Relaxed surfaces of PdAs6Si12 (R-3)

Miller indices refer to the conventional cell with roughly a = 6.5 Å, c = 33.8 Å. A slab's termination, or an adsorbate's site, needn't be the most stable one. Unless it was free, the lattice is the bulk crystal's, which may come from another functional.

A (0001) slab (12 As, 2 Pd and 24 Si atoms), relaxed in r2SCAN:
38
Lattice="6.4531 0 0 0 11.1772 0 0 0 25.548" pbc="T T F"
Pd 6.448 11.175 7.471
As 1.035 1.802 8.93
As 4.315 3.725 8.918
As 1.069 5.595 8.907
As 4.315 7.458 8.92
As 1.032 9.37 8.93
As 4.378 11.173 8.937
Si 2.153 3.732 9.946
Si 5.366 1.877 10.032
Si 5.376 5.592 9.987
Si 2.159 7.451 9.958
Si 5.37 9.298 10.042
Si 2.17 11.172 10.002
Si 2.149 3.727 12.311
Si 5.37 5.595 12.348
Si 2.16 7.46 12.326
Si 5.367 1.865 12.386
Si 5.372 9.306 12.4
Si 2.169 11.167 12.362
Si 1.081 5.597 13.148
Si 4.305 -0.001 13.237
Si 1.086 1.861 13.162
Si 4.284 3.736 13.186
Si 4.293 7.442 13.223
Si 1.083 9.308 13.2
Si 1.087 1.849 15.516
Si 4.284 3.731 15.546
Si 1.083 5.605 15.506
Si 4.295 7.452 15.59
Si 1.077 9.311 15.561
Si 4.3 11.17 15.602
As 2.138 0.001 16.63
As 5.418 1.924 16.618
As 2.075 3.73 16.611
As 5.421 5.533 16.618
As 2.138 7.445 16.628
As 5.384 9.307 16.641
Pd 0.005 3.728 18.077

A (0001) slab (6 As, 1 Pd and 12 Si atoms), relaxed in r2SCAN with the first 9 atoms held:
19
Lattice="6.4531 0 0 -3.2266 5.5886 0 0 0 23.7806" pbc="T T F"
Si -1.082 1.875 9.995
Si 2.144 3.715 9.995
Si -1.062 5.588 9.995
Si -1.076 1.867 12.354
Si 2.148 3.723 12.354
Si -1.071 5.587 12.354
Si 4.306 0.003 13.194
Si 1.076 1.858 13.194
Si 4.298 3.727 13.194
Pd 0 0 7.461
As 4.366 0 8.915
As 1.044 1.807 8.915
As -2.183 3.781 8.915
Si 4.304 0 15.552
Si 1.075 1.861 15.552
Si -2.152 3.727 15.552
As 2.153 0 16.616
As -1.076 1.864 16.616
As 2.15 3.724 16.616
